Relaxed surfaces of PbHg3Si2F18 (P-3)

Miller indices refer to the conventional cell with roughly a = 5.1 Å, c = 14.2 Å. A slab's termination, or an adsorbate's site, needn't be the most stable one. Unless it was free, the lattice is the bulk crystal's, which may come from another functional.

A (01-12) slab (54 F, 9 Hg, 3 Pb and 6 Si atoms), relaxed in r2SCAN+rVV10:
72
Lattice="5.1206 0 0 0 16.9437 0 0 0 25.7056" pbc="T T F"
F 3.029 2.5 7.163
F 3.029 8.569 7.735
F 2.924 13.685 7.774
F 0.589 3.55 8.515
F 1.623 6.777 8.527
F 1.35 0.524 8.556
F 0.894 9.071 8.74
F 1.543 12.024 8.829
F 0.817 14.318 8.791
Pb 2.274 2.381 8.996
Si 2.316 8.215 9.139
Hg 4.942 5.54 9.208
Si 2.26 13.522 9.233
Hg 4.826 16.184 9.378
F 3.172 4.215 9.547
Hg 4.839 10.829 9.518
F 3.928 1.232 9.661
F 3.708 7.347 9.677
F 3.654 12.706 9.84
F 2.924 15.012 9.773
F 2.968 9.624 9.887
F 1.601 7.84 10.657
F 1.592 13.338 10.82
F 1.578 2.078 10.929
F 1.004 4.884 11.071
F 0.871 16.05 11.435
F 0.974 10.598 11.494
F 3.641 5.855 12.03
F 3.781 16.684 12.097
F 4.152 2.922 12.187
F 4.554 8.945 12.249
F 3.893 11.251 12.159
F 4.435 14.384 12.197
Hg 2.599 7.785 12.751
Si 5.068 15.829 12.816
Pb 0 4.643 12.853
Si 0.052 10.4 12.89
Hg 2.56 13.114 12.853
Hg 2.522 1.5 12.955
F 0.567 0.34 13.456
F 0.968 6.363 13.519
F 0.686 11.845 13.509
F 1.228 14.978 13.547
F 1.34 9.545 13.608
F 1.48 3.43 13.676
F 4.147 15.631 14.212
F 4.25 10.178 14.27
F 4.116 4.401 14.635
F 3.543 7.207 14.777
F 3.528 12.891 14.885
F 3.52 1.445 15.049
F 2.152 16.605 15.819
F 2.197 11.217 15.933
F 1.467 13.523 15.865
F 1.412 1.938 16.029
F 1.192 8.053 16.045
F 1.949 5.07 16.159
Hg 0.281 15.4 16.187
Hg 0.294 10.044 16.328
Hg 0.179 3.745 16.498
Si 2.861 12.706 16.472
Si 2.805 1.07 16.566
Pb 2.847 6.904 16.71
F 4.303 11.911 16.915
F 3.578 14.205 16.877
F 4.227 0.214 16.965
F 3.771 8.761 17.149
F 3.497 2.509 17.179
F 4.532 5.735 17.19
F 2.196 12.543 17.932
F 2.091 0.716 17.971
F 2.092 6.785 18.543

A (01-12) slab (90 F, 15 Hg, 5 Pb and 10 Si atoms), relaxed in r2SCAN+rVV10 with the first 46 atoms held:
120
Lattice="5.1206 0 0 0 16.9437 0 0 0 33.2627" pbc="T T F"
Si 0 15.811 12.931
Hg 2.56 1.547 13.02
F 1.381 9.62 13.332
F 0.653 11.884 13.305
F 0.823 6.446 13.416
F 0.641 0.336 13.466
F 1.645 3.584 13.502
F 1.382 15.006 13.477
F 4.38 10.201 14.278
F 4.391 15.598 14.441
F 4.299 4.33 14.717
F 3.382 7.276 14.767
F 3.29 12.952 15.043
F 3.3 1.405 15.206
F 0.915 8.023 15.982
F 1.919 11.27 16.018
F 1.178 13.544 16.007
F 1.737 5.16 16.068
F 1.179 1.987 16.152
F 1.907 16.666 16.179
Hg 0 10.06 16.464
Pb 2.56 6.964 16.631
Si 2.56 12.739 16.553
Hg 0 15.436 16.631
Si 2.56 1.189 16.709
Hg 0 3.868 16.798
F 3.942 11.941 17.11
F 3.213 14.205 17.083
F 3.201 2.658 17.245
F 3.383 8.768 17.195
F 3.943 0.384 17.256
F 4.205 5.905 17.281
F 1.82 12.522 18.057
F 1.831 0.976 18.219
F 1.738 6.651 18.496
F 0.822 9.598 18.546
F 0.729 15.273 18.822
F 0.74 3.727 18.985
F 4.298 7.481 19.847
F 3.476 10.344 19.76
F 4.479 13.591 19.797
F 3.738 15.865 19.785
F 3.739 4.308 19.931
F 4.468 2.044 19.958
Hg 2.56 12.381 20.243
Si 0 15.06 20.332
F 3.113 2.445 7.228
F 3.101 8.558 7.722
F 2.99 13.68 7.774
F 1.605 6.786 8.406
F 0.638 3.549 8.485
F 1.332 0.536 8.574
F 0.907 9.086 8.578
F 1.525 12.027 8.719
F 0.85 14.341 8.689
Pb 2.294 2.368 9.037
Hg 4.941 5.547 9.119
Si 2.287 8.206 9.081
Si 2.246 13.502 9.199
Hg 4.757 10.808 9.265
Hg 4.818 16.152 9.351
F 3.207 4.209 9.564
F 3.625 7.296 9.689
F 3.897 1.168 9.758
F 3.61 12.639 9.836
F 2.931 14.968 9.795
F 2.923 9.599 9.86
F 1.48 7.842 10.541
F 1.527 13.314 10.736
F 1.596 2.116 10.964
F 0.912 4.94 11.023
F 0.74 10.62 11.285
F 0.742 16.043 11.438
F 3.499 5.73 12.114
F 4.252 2.844 12.238
F 4.472 8.933 12.247
F 3.732 11.212 12.216
F 4.46 14.342 12.389
F 3.725 16.608 12.368
Hg 2.54 7.741 12.644
Pb 5.111 4.637 12.848
Si 0.001 10.413 12.781
Hg 2.55 13.118 12.816
Hg 2.57 0.81 20.447
Pb 0.01 9.291 20.415
Si 5.12 3.515 20.481
Hg 2.58 6.187 20.618
F 1.395 14.263 20.895
F 0.66 16.529 20.873
F 1.389 2.716 21.047
F 0.649 4.995 21.016
F 0.868 11.083 21.025
F 1.622 8.197 21.149
F 4.379 14.828 21.825
F 4.38 3.308 21.978
F 4.209 8.988 22.24
F 3.525 11.811 22.299
F 3.593 0.614 22.526
F 3.64 6.086 22.721
F 1.51 1.289 23.426
F 2.198 4.329 23.402
F 1.223 12.759 23.504
F 2.19 15.903 23.467
F 1.496 6.632 23.573
F 1.914 9.719 23.699
Hg 0.303 14.719 23.911
Hg 0.364 3.119 23.998
Si 2.875 0.425 24.063
Hg 0.18 8.381 24.143
Si 2.834 5.722 24.181
Pb 2.826 11.56 24.225
F 3.596 1.901 24.544
F 4.271 16.53 24.574
F 4.213 4.841 24.684
F 3.789 13.392 24.688
F 4.482 10.379 24.778
F 3.516 7.142 24.856
F 2.131 0.248 25.489
F 2.02 5.37 25.541
F 2.008 11.483 26.035
